Relaxed structures from a DFT study of the reaction SiH2Cl2(g) → SiH2Cl* + Cl* (dissociative adsorption; the two halves go to facing atoms of two dimer rows) at whichever two nearby dimer atoms give the lowest path (bare Ge and bare Ge) on clean Ge(001)-2×1, strained by +1.5% in its plane

They can include metastable forms and reference structures, such as a clean host or a free molecule. Learned potentials proposed many of the starting structures, and made any amorphous part.

A slab (Cl2Ge112H34Si), relaxed in r2SCAN+rVV10 with the first 64 atoms held:
149
Lattice="16.241 0 0 0 16.241 0 0 0 27.5" pbc="T T F"
H 2.03 0.848 6
H 6.09 0.848 6
H 10.151 0.848 6
H 14.211 0.848 6
H 2.03 3.212 6
H 6.09 3.212 6
H 10.151 3.212 6
H 14.211 3.212 6
H 2.03 4.908 6
H 6.09 4.908 6
H 10.151 4.908 6
H 14.211 4.908 6
H 2.03 7.272 6
H 6.09 7.272 6
H 10.151 7.272 6
H 14.211 7.272 6
H 2.03 8.969 6
H 6.09 8.969 6
H 10.151 8.969 6
H 14.211 8.969 6
H 2.03 11.333 6
H 6.09 11.333 6
H 10.151 11.333 6
H 14.211 11.333 6
H 2.03 13.029 6
H 6.09 13.029 6
H 10.151 13.029 6
H 14.211 13.029 6
H 2.03 15.393 6
H 6.09 15.393 6
H 10.151 15.393 6
H 14.211 15.393 6
Ge 2.03 2.03 6.987
Ge 6.09 2.03 6.987
Ge 10.151 2.03 6.987
Ge 14.211 2.03 6.987
Ge 2.03 6.09 6.987
Ge 6.09 6.09 6.987
Ge 10.151 6.09 6.987
Ge 14.211 6.09 6.987
Ge 2.03 10.151 6.987
Ge 6.09 10.151 6.987
Ge 10.151 10.151 6.987
Ge 14.211 10.151 6.987
Ge 2.03 14.211 6.987
Ge 6.09 14.211 6.987
Ge 10.151 14.211 6.987
Ge 14.211 14.211 6.987
Ge 0 2.03 8.387
Ge 4.06 2.03 8.387
Ge 8.12 2.03 8.387
Ge 12.181 2.03 8.387
Ge 0 6.09 8.387
Ge 4.06 6.09 8.387
Ge 8.12 6.09 8.387
Ge 12.181 6.09 8.387
Ge 0 10.151 8.387
Ge 4.06 10.151 8.387
Ge 8.12 10.151 8.387
Ge 12.181 10.151 8.387
Ge 0 14.211 8.387
Ge 4.06 14.211 8.387
Ge 8.12 14.211 8.387
Ge 12.181 14.211 8.387
Ge 4.126 0 9.779
Ge 8.11 0 9.787
Ge 12.244 0 9.781
Ge 16.228 0 9.786
Ge 4.075 4.059 9.783
Ge 8.057 4.059 9.779
Ge 12.195 4.057 9.779
Ge 16.183 4.059 9.776
Ge 4.125 8.12 9.781
Ge 8.1 8.121 9.781
Ge 12.23 8.12 9.779
Ge 16.232 8.121 9.784
Ge 4.075 12.181 9.783
Ge 8.057 12.182 9.778
Ge 12.196 12.184 9.779
Ge 16.182 12.182 9.776
Ge 2.068 0.001 11.082
Ge 10.19 -0.001 11.092
Ge 1.997 4.061 11.081
Ge 10.12 4.055 11.075
Ge 2.068 8.121 11.085
Ge 10.171 8.12 11.084
Ge 1.996 12.18 11.081
Ge 10.121 12.182 11.073
Ge 6.119 0 11.279
Ge 14.237 0.001 11.279
Ge 6.062 4.063 11.279
Ge 14.186 4.053 11.267
Ge 6.117 8.121 11.285
Ge 14.232 8.121 11.263
Ge 6.062 12.179 11.278
Ge 14.186 12.189 11.267
Ge 10.108 6.077 12.43
Ge 10.109 10.162 12.431
Ge 2.029 2.031 12.453
Ge 10.146 2.034 12.461
Ge 2.029 6.088 12.454
Ge 2.029 10.153 12.457
Ge 2.03 14.21 12.452
Ge 10.145 14.203 12.458
Ge 6.086 2.032 12.726
Ge 14.213 2.032 12.729
Ge 6.094 6.086 12.736
Ge 14.235 6.088 12.704
Ge 6.095 10.156 12.734
Ge 14.234 10.155 12.703
Ge 6.087 14.21 12.727
Ge 14.213 14.211 12.73
Ge 3.96 1.911 14.043
Ge 12.085 1.899 14.049
Ge 0.098 2.157 14.045
Ge 0.101 5.966 14.046
Ge 8.234 5.966 14.029
Ge 12.082 6.109 13.962
Ge 3.962 6.219 14.046
Ge 3.964 10.025 14.046
Ge 12.082 10.137 13.963
Ge 0.099 10.273 14.046
Ge 8.233 10.277 14.029
Ge 0.099 14.084 14.044
Ge 8.212 14.084 14.047
Ge 3.96 14.334 14.043
Ge 12.084 14.347 14.048
Ge 8.209 2.159 14.05
Ge 0.996 -0.001 14.812
Ge 9.111 0.002 14.813
Ge 11.132 4.018 14.84
Ge 3.061 4.066 14.817
Ge 0.991 8.12 14.823
Ge 3.063 12.179 14.817
Ge 11.132 12.229 14.841
Ge 8.835 8.122 15.11
Ge 11.344 8.123 15.186
Ge 3.396 0.002 15.626
Ge 11.513 0.003 15.632
Ge 0.656 4.062 15.636
Ge 8.738 4.071 15.641
Ge 3.399 8.123 15.642
Ge 0.658 12.178 15.635
Ge 8.737 12.172 15.642
Cl 14.331 8.021 17.122
Cl 8.273 8.121 17.243
Si 12.268 8.101 17.366
H 11.874 6.899 18.137
H 11.963 9.334 18.127

A slab (Cl2Ge112H34Si), relaxed in r2SCAN+rVV10 with the first 64 atoms held:
149
Lattice="16.241 0 0 0 16.241 0 0 0 27.5" pbc="T T F"
H 2.03 0.848 6
H 6.09 0.848 6
H 10.151 0.848 6
H 14.211 0.848 6
H 2.03 3.212 6
H 6.09 3.212 6
H 10.151 3.212 6
H 14.211 3.212 6
H 2.03 4.908 6
H 6.09 4.908 6
H 10.151 4.908 6
H 14.211 4.908 6
H 2.03 7.272 6
H 6.09 7.272 6
H 10.151 7.272 6
H 14.211 7.272 6
H 2.03 8.969 6
H 6.09 8.969 6
H 10.151 8.969 6
H 14.211 8.969 6
H 2.03 11.333 6
H 6.09 11.333 6
H 10.151 11.333 6
H 14.211 11.333 6
H 2.03 13.029 6
H 6.09 13.029 6
H 10.151 13.029 6
H 14.211 13.029 6
H 2.03 15.393 6
H 6.09 15.393 6
H 10.151 15.393 6
H 14.211 15.393 6
Ge 2.03 2.03 6.987
Ge 6.09 2.03 6.987
Ge 10.151 2.03 6.987
Ge 14.211 2.03 6.987
Ge 2.03 6.09 6.987
Ge 6.09 6.09 6.987
Ge 10.151 6.09 6.987
Ge 14.211 6.09 6.987
Ge 2.03 10.151 6.987
Ge 6.09 10.151 6.987
Ge 10.151 10.151 6.987
Ge 14.211 10.151 6.987
Ge 2.03 14.211 6.987
Ge 6.09 14.211 6.987
Ge 10.151 14.211 6.987
Ge 14.211 14.211 6.987
Ge 0 2.03 8.387
Ge 4.06 2.03 8.387
Ge 8.12 2.03 8.387
Ge 12.181 2.03 8.387
Ge 0 6.09 8.387
Ge 4.06 6.09 8.387
Ge 8.12 6.09 8.387
Ge 12.181 6.09 8.387
Ge 0 10.151 8.387
Ge 4.06 10.151 8.387
Ge 8.12 10.151 8.387
Ge 12.181 10.151 8.387
Ge 0 14.211 8.387
Ge 4.06 14.211 8.387
Ge 8.12 14.211 8.387
Ge 12.181 14.211 8.387
Ge 4.13 -0.001 9.78
Ge 8.119 0.001 9.794
Ge 12.24 -0.001 9.788
Ge 4.082 4.058 9.782
Ge 8.074 4.067 9.791
Ge 12.203 4.061 9.781
Ge 16.188 4.058 9.776
Ge 4.119 8.12 9.779
Ge 8.078 8.112 9.765
Ge 12.222 8.12 9.777
Ge 16.229 8.117 9.779
Ge 4.074 12.182 9.783
Ge 8.056 12.185 9.776
Ge 12.192 12.184 9.779
Ge 16.187 12.187 9.769
Ge 16.224 16.238 9.793
Ge 2.002 4.057 11.079
Ge 10.145 4.074 11.104
Ge 2.063 8.122 11.084
Ge 10.141 8.124 11.053
Ge 1.994 12.182 11.079
Ge 10.115 12.214 11.074
Ge 2.071 16.238 11.081
Ge 10.193 16.233 11.115
Ge 14.192 4.042 11.268
Ge 6.069 4.055 11.279
Ge 6.109 8.12 11.28
Ge 14.229 8.115 11.254
Ge 6.059 12.185 11.272
Ge 14.196 12.206 11.251
Ge 6.126 16.233 11.28
Ge 14.23 16.224 11.293
Ge 2.037 6.087 12.449
Ge 10.044 10.155 12.375
Ge 2.035 2.029 12.453
Ge 10.147 2.043 12.477
Ge 10.115 6.127 12.465
Ge 2.023 10.153 12.457
Ge 2.037 14.209 12.456
Ge 10.186 14.21 12.499
Ge 6.095 2.024 12.727
Ge 14.219 2.021 12.734
Ge 6.09 6.081 12.726
Ge 14.254 6.081 12.7
Ge 6.087 10.159 12.718
Ge 14.248 10.162 12.658
Ge 6.116 14.206 12.734
Ge 14.194 14.196 12.762
Ge 12.048 10.255 13.788
Ge 3.969 1.903 14.043
Ge 0.106 2.147 14.045
Ge 0.114 5.957 14.046
Ge 8.218 5.954 14.039
Ge 12.131 6.05 14.025
Ge 3.965 6.215 14.042
Ge 3.963 10.03 14.034
Ge 8.207 10.32 14.022
Ge 0.1 14.078 14.043
Ge 3.979 14.334 14.039
Ge 12.099 1.846 14.065
Ge 8.214 2.131 14.062
Ge 0.088 10.281 14.05
Ge 8.234 14.035 14.068
Ge 12.063 14.242 14.098
Ge 11.105 3.952 14.845
Ge 3.071 4.057 14.815
Ge 0.993 8.123 14.808
Ge 3.073 12.184 14.814
Ge 1.004 16.23 14.814
Ge 9.123 16.2 14.805
Ge 11.274 8.21 14.87
Ge 8.737 8.142 15.082
Ge 11.284 12.127 15.206
Ge 0.667 4.051 15.636
Ge 8.722 4.055 15.649
Ge 3.395 8.126 15.626
Ge 0.669 12.183 15.637
Ge 3.405 16.237 15.627
Ge 11.508 16.189 15.629
Ge 8.742 12.141 15.704
H 13.908 11.247 17.004
Si 12.428 11.272 17.116
Cl 8.324 8.142 17.234
Cl 11.924 9.192 17.33
H 12.031 11.781 18.45

A slab (Cl2Ge112H34Si), relaxed in r2SCAN+rVV10 with the first 64 atoms held:
149
Lattice="16.241 0 0 0 16.241 0 0 0 27.5" pbc="T T F"
H 2.03 0.848 6
H 6.09 0.848 6
H 10.151 0.848 6
H 14.211 0.848 6
H 2.03 3.212 6
H 6.09 3.212 6
H 10.151 3.212 6
H 14.211 3.212 6
H 2.03 4.908 6
H 6.09 4.908 6
H 10.151 4.908 6
H 14.211 4.908 6
H 2.03 7.272 6
H 6.09 7.272 6
H 10.151 7.272 6
H 14.211 7.272 6
H 2.03 8.969 6
H 6.09 8.969 6
H 10.151 8.969 6
H 14.211 8.969 6
H 2.03 11.333 6
H 6.09 11.333 6
H 10.151 11.333 6
H 14.211 11.333 6
H 2.03 13.029 6
H 6.09 13.029 6
H 10.151 13.029 6
H 14.211 13.029 6
H 2.03 15.393 6
H 6.09 15.393 6
H 10.151 15.393 6
H 14.211 15.393 6
Ge 2.03 2.03 6.987
Ge 6.09 2.03 6.987
Ge 10.151 2.03 6.987
Ge 14.211 2.03 6.987
Ge 2.03 6.09 6.987
Ge 6.09 6.09 6.987
Ge 10.151 6.09 6.987
Ge 14.211 6.09 6.987
Ge 2.03 10.151 6.987
Ge 6.09 10.151 6.987
Ge 10.151 10.151 6.987
Ge 14.211 10.151 6.987
Ge 2.03 14.211 6.987
Ge 6.09 14.211 6.987
Ge 10.151 14.211 6.987
Ge 14.211 14.211 6.987
Ge 0 2.03 8.387
Ge 4.06 2.03 8.387
Ge 8.12 2.03 8.387
Ge 12.181 2.03 8.387
Ge 0 6.09 8.387
Ge 4.06 6.09 8.387
Ge 8.12 6.09 8.387
Ge 12.181 6.09 8.387
Ge 0 10.151 8.387
Ge 4.06 10.151 8.387
Ge 8.12 10.151 8.387
Ge 12.181 10.151 8.387
Ge 0 14.211 8.387
Ge 4.06 14.211 8.387
Ge 8.12 14.211 8.387
Ge 12.181 14.211 8.387
Ge 4.128 0 9.779
Ge 8.114 0.002 9.79
Ge 12.244 0.001 9.782
Ge 16.228 0.001 9.787
Ge 4.075 4.06 9.784
Ge 8.055 4.057 9.776
Ge 12.194 4.056 9.778
Ge 16.182 4.058 9.775
Ge 4.125 8.12 9.781
Ge 8.097 8.123 9.778
Ge 12.228 8.121 9.779
Ge 16.231 8.122 9.783
Ge 4.077 12.181 9.784
Ge 8.061 12.182 9.781
Ge 12.196 12.183 9.779
Ge 16.182 12.182 9.777
Ge 2.069 0.001 11.081
Ge 10.194 0.006 11.1
Ge 1.995 4.061 11.081
Ge 10.118 4.053 11.069
Ge 2.067 8.121 11.085
Ge 10.166 8.125 11.079
Ge 1.997 12.18 11.081
Ge 10.125 12.181 11.079
Ge 6.121 0.001 11.279
Ge 14.237 0.002 11.282
Ge 14.187 4.049 11.263
Ge 6.062 4.061 11.278
Ge 6.117 8.12 11.284
Ge 14.231 8.122 11.262
Ge 6.065 12.179 11.28
Ge 14.185 12.189 11.268
Ge 10.095 6.079 12.409
Ge 10.114 10.16 12.439
Ge 2.031 2.031 12.454
Ge 10.15 2.044 12.475
Ge 2.029 6.089 12.456
Ge 2.034 10.152 12.457
Ge 2.032 14.211 12.451
Ge 10.147 14.205 12.461
Ge 6.092 2.031 12.727
Ge 14.21 2.033 12.734
Ge 6.098 6.085 12.733
Ge 14.232 6.084 12.694
Ge 6.101 10.155 12.734
Ge 14.233 10.154 12.705
Ge 6.091 14.211 12.727
Ge 14.213 14.211 12.731
Ge 12.066 6.105 13.918
Ge 3.965 1.909 14.042
Ge 0.098 2.155 14.044
Ge 0.094 5.962 14.048
Ge 8.236 5.959 14.023
Ge 3.966 6.215 14.042
Ge 3.97 10.025 14.045
Ge 12.085 10.137 13.981
Ge 0.101 10.275 14.048
Ge 8.238 10.271 14.033
Ge 0.101 14.086 14.043
Ge 3.963 14.335 14.042
Ge 12.088 1.91 14.068
Ge 8.21 2.169 14.059
Ge 8.214 14.088 14.05
Ge 12.086 14.35 14.051
Ge 0.998 0 14.813
Ge 9.111 0.009 14.812
Ge 3.066 4.063 14.817
Ge 0.994 8.118 14.816
Ge 3.069 12.179 14.817
Ge 11.131 12.234 14.845
Ge 11.142 4.035 14.87
Ge 8.839 8.111 15.105
Ge 11.355 8.103 15.181
Ge 3.399 0.001 15.627
Ge 11.511 0.004 15.634
Ge 0.66 4.057 15.636
Ge 3.398 8.12 15.633
Ge 0.665 12.183 15.633
Ge 8.736 12.172 15.642
Ge 8.731 4.08 15.661
Cl 8.249 8.098 17.226
Si 12.211 7.784 17.37
H 13.681 7.988 17.387
Cl 11.862 5.803 17.869
H 11.57 8.629 18.402
